Relaxed crystal structures

ZnInTe (I4/mmm), relaxed in r2SCAN+rVV10:
{"group": "I4/mmm", "cell": {"a": 4.309, "c": 18.69}, "sites": [["Zn", "4d", 0, 0.5, 0.25], ["In", "4c", 0, 0.5, 0], ["Te", "4e", 0, 0, 0.161]]}

ZnInTe (P-3m1), relaxed in r2SCAN+rVV10:
{"group": "P-3m1", "cell": {"a": 4.223, "c": 12.058}, "sites": [["In", "2d", "1/3", "2/3", 0.0791], ["Zn", "2d", "1/3", "2/3", 0.3012], ["Te", "2d", "1/3", "2/3", 0.6353]]}

ZnInTe (Pnma), relaxed in r2SCAN+rVV10:
{"group": "Pnma", "cell": {"a": 7.388, "b": 3.973, "c": 10.916}, "sites": [["In", "4c", -0.0585, 0.25, 0.6832], ["Zn", "4c", 0.0746, 0.25, 0.1343], ["Te", "4c", 0.7529, 0.25, 0.0011]]}

ZnInTe (Pmm2), relaxed in r2SCAN+rVV10:
{"group": "Pmm2", "cell": {"a": 4.245, "b": 4.282, "c": 18.593}, "sites": [["Zn", "1a", 0, 0, 0], ["Te", "1c", 0.5, 0, 0.087], ["Zn", "1d", 0.5, 0.5, 0.1701], ["Te", "1b", 0, 0.5, 0.2524], ["Zn", "1a", 0, 0, 0.3352], ["Te", "1c", 0.5, 0, 0.4175], ["Zn", "1d", 0.5, 0.5, 0.5002], ["Te", "1b", 0, 0.5, 0.5826], ["In", "1a", 0, 0, 0.6981], ["In", "1d", 0.5, 0.5, 0.7657], ["In", "1b", 0, 0.5, 0.9015], ["In", "1c", 0.5, 0, 0.8857]]}

ZnInTe (Amm2), relaxed in r2SCAN+rVV10:
{"group": "Amm2", "cell": {"a": 4.339, "b": 4.339, "c": 227.463}, "sites": [["Zn", "2a", 0, 0, 0], ["Te", "2b", 0.5, 0, 0.0071], ["Zn", "2b", 0.5, 0, 0.5138], ["Te", "2a", 0, 0, 0.5204], ["Zn", "2a", 0, 0, 0.027], ["Te", "2b", 0.5, 0, 0.0336], ["Zn", "2b", 0.5, 0, 0.5402], ["Te", "2a", 0, 0, 0.5468], ["Zn", "2a", 0, 0, 0.0534], ["Te", "2b", 0.5, 0, 0.06], ["Zn", "2b", 0.5, 0, 0.5667], ["Te", "2a", 0, 0, 0.5733], ["Zn", "2a", 0, 0, 0.0799], ["Te", "2b", 0.5, 0, 0.0865], ["Zn", "2b", 0.5, 0, 0.5931], ["Te", "2a", 0, 0, 0.5997], ["Zn", "2a", 0, 0, 0.1063], ["Te", "2b", 0.5, 0, 0.113], ["Zn", "2b", 0.5, 0, 0.6196], ["Te", "2a", 0, 0, 0.6262], ["Zn", "2a", 0, 0, 0.1328], ["Te", "2b", 0.5, 0, 0.1394], ["Zn", "2b", 0.5, 0, 0.646], ["Te", "2a", 0, 0, 0.6526], ["Zn", "2a", 0, 0, 0.1593], ["Te", "2b", 0.5, 0, 0.1659], ["Zn", "2b", 0.5, 0, 0.6725], ["Te", "2a", 0, 0, 0.6791], ["Zn", "2a", 0, 0, 0.1857], ["Te", "2b", 0.5, 0, 0.1923], ["Zn", "2b", 0.5, 0, 0.699], ["Te", "2a", 0, 0, 0.7056], ["Zn", "2a", 0, 0, 0.2122], ["Te", "2b", 0.5, 0, 0.2188], ["Zn", "2b", 0.5, 0, 0.7254], ["Te", "2a", 0, 0, 0.732], ["Zn", "2a", 0, 0, 0.2386], ["Te", "2b", 0.5, 0, 0.2452], ["Zn", "2b", 0.5, 0, 0.7519], ["Te", "2a", 0, 0, 0.7585], ["Zn", "2a", 0, 0, 0.2651], ["Te", "2b", 0.5, 0, 0.2717], ["Zn", "2b", 0.5, 0, 0.7783], ["Te", "2a", 0, 0, 0.7849], ["Zn", "2a", 0, 0, 0.2915], ["Te", "2b", 0.5, 0, 0.2982], ["Zn", "2b", 0.5, 0, 0.8048], ["Te", "2a", 0, 0, 0.8114], ["Zn", "2a", 0, 0, 0.318], ["Te", "2b", 0.5, 0, 0.3246], ["Zn", "2b", 0.5, 0, 0.8312], ["Te", "2a", 0, 0, 0.8379], ["In", "2a", 0, 0, 0.3472], ["In", "2b", 0.5, 0, 0.8519], ["In", "2a", 0, 0, 0.8621], ["In", "2b", 0.5, 0, 0.363], ["In", "2a", 0, 0, 0.3738], ["In", "2b", 0.5, 0, 0.8742], ["In", "2a", 0, 0, 0.8856], ["In", "2b", 0.5, 0, 0.3859], ["In", "2a", 0, 0, 0.3974], ["In", "2b", 0.5, 0, 0.8975], ["In", "2a", 0, 0, 0.9096], ["In", "2b", 0.5, 0, 0.409], ["In", "2a", 0, 0, 0.4212], ["In", "2b", 0.5, 0, 0.9208], ["In", "2a", 0, 0, 0.933], ["In", "2b", 0.5, 0, 0.4325], ["In", "2a", 0, 0, 0.4451], ["In", "2b", 0.5, 0, 0.9439], ["In", "2a", 0, 0, 0.9565], ["In", "2b", 0.5, 0, 0.4561], ["In", "2a", 0, 0, 0.4688], ["In", "2b", 0.5, 0, 0.9674], ["In", "2a", 0, 0, 0.9796], ["In", "2b", 0.5, 0, 0.4805], ["In", "2a", 0, 0, 0.4922], ["In", "2b", 0.5, 0, 0.9907]]}

ZnInTe (Imm2), relaxed in r2SCAN+rVV10:
{"group": "Imm2", "cell": {"a": 4.145, "b": 38.556, "c": 6.293}, "sites": [["Zn", "4d", 0, 0.1052, 0], ["Zn", "4d", 0, 0.221, 0.0298], ["Zn", "4d", 0, 0.3304, 0.0386], ["Te", "4d", 0, 0.1656, 0.7863], ["Te", "4d", 0, 0.2766, 0.7838], ["Te", "4d", 0, 0.3841, 0.7742], ["In", "4d", 0, 0.4568, 0.8748], ["In", "4d", 0, 0.4426, 0.3628], ["In", "2a", 0, 0, 0.0996], ["In", "2a", 0, 0, 0.6229]]}

ZnInTe (P3m1), relaxed in r2SCAN+rVV10:
{"group": "P3m1", "cell": {"a": 4.293, "c": 27.108}, "sites": [["Zn", "1a", 0, 0, 0], ["Te", "1b", "1/3", "2/3", 0.033], ["Zn", "1b", "1/3", "2/3", 0.13], ["Te", "1c", "2/3", "1/3", 0.1627], ["Zn", "1c", "2/3", "1/3", 0.2596], ["Te", "1a", 0, 0, 0.2923], ["Zn", "1a", 0, 0, 0.3892], ["Te", "1b", "1/3", "2/3", 0.4219], ["Zn", "1b", "1/3", "2/3", 0.5189], ["Te", "1c", "2/3", "1/3", 0.5523], ["In", "1c", "2/3", "1/3", 0.6597], ["In", "1a", 0, 0, 0.7192], ["In", "1b", "1/3", "2/3", 0.7824], ["In", "1c", "2/3", "1/3", 0.8429], ["In", "1a", 0, 0, 0.9026]]}

ZnInTe (P-4m2), relaxed in r2SCAN+rVV10:
{"group": "P-4m2", "cell": {"a": 4.214, "c": 23.484}, "sites": [["Te", "1a", 0, 0, 0], ["Zn", "2g", 0, 0.5, 0.0662], ["Te", "2f", 0.5, 0.5, 0.1323], ["Zn", "2g", 0, 0.5, 0.8014], ["Te", "2e", 0, 0, 0.2651], ["In", "2g", 0, 0.5, 0.3569], ["In", "2g", 0, 0.5, 0.5939], ["Zn", "1d", 0, 0, 0.5], ["In", "1c", 0.5, 0.5, 0.5]]}

ZnInTe (Cm), relaxed in r2SCAN+rVV10:
{"group": "Cm", "cell": {"a": 38.088, "b": 4.253, "c": 4.236, "beta": 95.91}, "sites": [["Zn", "2a", 0, 0, 0], ["Zn", "2a", 0.1629, 0, 0.1516], ["Zn", "2a", 0.418, 0, 0.4111], ["Zn", "2a", 0.5814, 0, 0.5729], ["In", "2a", 0.3004, 0, 0.0089], ["In", "2a", 0.3745, 0, 0.8784], ["In", "2a", 0.7564, 0, 0.7061], ["In", "2a", 0.8344, 0, 0.4709], ["Te", "2a", 0.1222, 0, 0.6127], ["Te", "2a", 0.5408, 0, 0.0356], ["Te", "2a", 0.7037, 0, 0.169], ["Te", "2a", 0.9592, 0, 0.4618]]}

ZnInTe (Pm), relaxed in r2SCAN+rVV10:
{"group": "Pm", "cell": {"a": 4.335, "b": 4.311, "c": 115.928, "beta": 90.69}, "sites": [["Zn", "1a", 0, 0, 0], ["Te", "1b", 0.0072, 0.5, 0.0133], ["Zn", "1b", 0.5116, 0.5, 0.0263], ["Te", "1a", 0.5155, 0, 0.0394], ["Zn", "1a", 0.0197, 0, 0.0524], ["Te", "1b", 0.0239, 0.5, 0.0655], ["Zn", "1b", 0.5281, 0.5, 0.0784], ["Te", "1a", 0.5323, 0, 0.0915], ["Zn", "1a", 0.0365, 0, 0.1045], ["Te", "1b", 0.0406, 0.5, 0.1176], ["Zn", "1b", 0.5448, 0.5, 0.1306], ["Te", "1a", 0.549, 0, 0.1437], ["Zn", "1a", 0.0531, 0, 0.1566], ["Te", "1b", 0.0572, 0.5, 0.1697], ["Zn", "1b", 0.5614, 0.5, 0.1827], ["Te", "1a", 0.5655, 0, 0.1958], ["Zn", "1a", 0.0697, 0, 0.2088], ["Te", "1b", 0.0737, 0.5, 0.2219], ["Zn", "1b", 0.5779, 0.5, 0.2348], ["Te", "1a", 0.5819, 0, 0.2479], ["Zn", "1a", 0.0861, 0, 0.2609], ["Te", "1b", 0.0901, 0.5, 0.274], ["Zn", "1b", 0.5943, 0.5, 0.287], ["Te", "1a", 0.5983, 0, 0.3001], ["Zn", "1a", 0.1025, 0, 0.313], ["Te", "1b", 0.1065, 0.5, 0.3261], ["Zn", "1b", 0.6106, 0.5, 0.3391], ["Te", "1a", 0.6147, 0, 0.3522], ["Zn", "1a", 0.1188, 0, 0.3652], ["Te", "1b", 0.1228, 0.5, 0.3783], ["Zn", "1b", 0.627, 0.5, 0.3912], ["Te", "1a", 0.631, 0, 0.4043], ["Zn", "1a", 0.1352, 0, 0.4173], ["Te", "1b", 0.1392, 0.5, 0.4304], ["Zn", "1b", 0.6434, 0.5, 0.4434], ["Te", "1a", 0.6474, 0, 0.4565], ["Zn", "1a", 0.1516, 0, 0.4694], ["Te", "1b", 0.1556, 0.5, 0.4825], ["Zn", "1b", 0.6598, 0.5, 0.4955], ["Te", "1a", 0.6638, 0, 0.5086], ["Zn", "1a", 0.168, 0, 0.5216], ["Te", "1b", 0.172, 0.5, 0.5347], ["Zn", "1b", 0.6762, 0.5, 0.5476], ["Te", "1a", 0.6803, 0, 0.5607], ["Zn", "1a", 0.1845, 0, 0.5737], ["Te", "1b", 0.1886, 0.5, 0.5868], ["Zn", "1b", 0.6927, 0.5, 0.5998], ["Te", "1a", 0.6969, 0, 0.6129], ["Zn", "1a", 0.2011, 0, 0.6259], ["Te", "1b", 0.2052, 0.5, 0.6389], ["Zn", "1b", 0.7094, 0.5, 0.6519], ["Te", "1a", 0.7132, 0, 0.665], ["In", "1a", 0.2187, 0, 0.6823], ["In", "1b", 0.1968, 0.5, 0.7005], ["In", "1a", 0.7021, 0, 0.7049], ["In", "1a", 0.2068, 0, 0.7241], ["In", "1b", 0.707, 0.5, 0.7279], ["In", "1b", -0.1333, 0.5, 0.7535], ["In", "1a", 0.3638, 0, 0.7504], ["In", "1a", -0.1065, 0, 0.7739], ["In", "1b", 0.3912, 0.5, 0.7754], ["In", "1b", 0.2067, 0.5, 0.801], ["In", "1a", 0.7058, 0, 0.7994], ["In", "1a", 0.2142, 0, 0.8231], ["In", "1b", 0.7137, 0.5, 0.8222], ["In", "1b", -0.0862, 0.5, 0.8477], ["In", "1a", 0.4143, 0, 0.8487], ["In", "1a", -0.082, 0, 0.8704], ["In", "1b", 0.4171, 0.5, 0.8705], ["In", "1b", 0.2686, 0.5, 0.8964], ["In", "1a", 0.7699, 0, 0.8961], ["In", "1a", 0.2921, 0, 0.9171], ["In", "1b", 0.7976, 0.5, 0.9209], ["In", "1b", -0.0247, 0.5, 0.9473], ["In", "1a", 0.4733, 0, 0.9426], ["In", "1a", -0.0114, 0, 0.9679], ["In", "1b", 0.4886, 0.5, 0.9675], ["In", "1a", 0.496, 0, 0.9865]]}

ZnInTe (Amm2), relaxed in r2SCAN+rVV10:
{"group": "Amm2", "cell": {"a": 4.344, "b": 4.34, "c": 219.183}, "sites": [["Zn", "2a", 0, 0, 0], ["Te", "2b", 0.5, 0, 0.0069], ["Zn", "2b", 0.5, 0, 0.5139], ["Te", "2a", 0, 0, 0.5207], ["Zn", "2a", 0, 0, 0.0276], ["Te", "2b", 0.5, 0, 0.0344], ["Zn", "2b", 0.5, 0, 0.5413], ["Te", "2a", 0, 0, 0.5481], ["Zn", "2a", 0, 0, 0.055], ["Te", "2b", 0.5, 0, 0.0618], ["Zn", "2b", 0.5, 0, 0.5687], ["Te", "2a", 0, 0, 0.5756], ["Zn", "2a", 0, 0, 0.0824], ["Te", "2b", 0.5, 0, 0.0893], ["Zn", "2b", 0.5, 0, 0.5961], ["Te", "2a", 0, 0, 0.603], ["Zn", "2a", 0, 0, 0.1099], ["Te", "2b", 0.5, 0, 0.1167], ["Zn", "2b", 0.5, 0, 0.6236], ["Te", "2a", 0, 0, 0.6304], ["Zn", "2a", 0, 0, 0.1373], ["Te", "2b", 0.5, 0, 0.1441], ["Zn", "2b", 0.5, 0, 0.651], ["Te", "2a", 0, 0, 0.6578], ["Zn", "2a", 0, 0, 0.1647], ["Te", "2b", 0.5, 0, 0.1716], ["Zn", "2b", 0.5, 0, 0.6784], ["Te", "2a", 0, 0, 0.6853], ["Zn", "2a", 0, 0, 0.1921], ["Te", "2b", 0.5, 0, 0.199], ["Zn", "2b", 0.5, 0, 0.7059], ["Te", "2a", 0, 0, 0.7127], ["Zn", "2a", 0, 0, 0.2196], ["Te", "2b", 0.5, 0, 0.2264], ["Zn", "2b", 0.5, 0, 0.7333], ["Te", "2a", 0, 0, 0.7401], ["Zn", "2a", 0, 0, 0.247], ["Te", "2b", 0.5, 0, 0.2539], ["Zn", "2b", 0.5, 0, 0.7607], ["Te", "2a", 0, 0, 0.7676], ["Zn", "2a", 0, 0, 0.2744], ["Te", "2b", 0.5, 0, 0.2813], ["Zn", "2b", 0.5, 0, 0.7882], ["Te", "2a", 0, 0, 0.795], ["Zn", "2a", 0, 0, 0.3019], ["Te", "2b", 0.5, 0, 0.3087], ["Zn", "2b", 0.5, 0, 0.8156], ["Te", "2a", 0, 0, 0.8224], ["Zn", "2a", 0, 0, 0.3293], ["Te", "2b", 0.5, 0, 0.3362], ["In", "2b", 0.5, 0, 0.8459], ["In", "2a", 0, 0, 0.3508], ["In", "2a", 0, 0, 0.8623], ["In", "2b", 0.5, 0, 0.3613], ["In", "2a", 0, 0, 0.374], ["In", "2b", 0.5, 0, 0.8735], ["In", "2a", 0, 0, 0.8859], ["In", "2b", 0.5, 0, 0.3856], ["In", "2a", 0, 0, 0.3982], ["In", "2b", 0.5, 0, 0.8976], ["In", "2a", 0, 0, 0.9101], ["In", "2b", 0.5, 0, 0.4102], ["In", "2a", 0, 0, 0.4223], ["In", "2b", 0.5, 0, 0.9222], ["In", "2a", 0, 0, 0.9341], ["In", "2b", 0.5, 0, 0.4346], ["In", "2a", 0, 0, 0.4463], ["In", "2b", 0.5, 0, 0.9469], ["In", "2a", 0, 0, 0.9585], ["In", "2b", 0.5, 0, 0.459], ["In", "2a", 0, 0, 0.4702], ["In", "2b", 0.5, 0, 0.972], ["In", "2a", 0, 0, 0.983], ["In", "2b", 0.5, 0, 0.483], ["In", "2a", 0, 0, 0.4929]]}

ZnInTe (Pc), relaxed in r2SCAN+rVV10:
{"group": "Pc", "cell": {"a": 41.562, "b": 4.303, "c": 7.449, "beta": 90.89}, "sites": [["Zn", "2a", 0, 0.2095, 0], ["Zn", "2a", 0.0853, 0.2635, 0.6772], ["Zn", "2a", 0.1697, 0.2458, 0.3513], ["Zn", "2a", 0.2541, 0.2512, 0.0253], ["Zn", "2a", 0.3386, 0.2499, 0.6992], ["Zn", "2a", 0.4231, 0.2492, 0.3732], ["Zn", "2a", 0.5075, 0.2541, 0.0474], ["Zn", "2a", 0.5919, 0.2531, 0.7178], ["In", "2a", 0.682, 0.4874, 0.4037], ["In", "2a", 0.7104, 0.0069, 0.6546], ["In", "2a", 0.7607, 0.5005, 0.2593], ["In", "2a", 0.7907, 0.0013, 1.0035], ["In", "2a", 0.835, 0.5053, 0.2202], ["In", "2a", 0.867, 0.0104, 0.9691], ["In", "2a", 0.9113, 0.5, 0.2081], ["In", "2a", 0.9396, -0.0051, 0.4595], ["Te", "2a", 0.0218, 0.2868, 0.6713], ["Te", "2a", 0.1063, 0.2387, 0.3459], ["Te", "2a", 0.1907, 0.2535, 0.0198], ["Te", "2a", 0.2752, 0.249, 0.6937], ["Te", "2a", 0.3597, 0.25, 0.3676], ["Te", "2a", 0.4441, 0.251, 0.0416], ["Te", "2a", 0.5286, 0.2455, 0.7158], ["Te", "2a", 0.614, 0.2535, 0.3876]]}
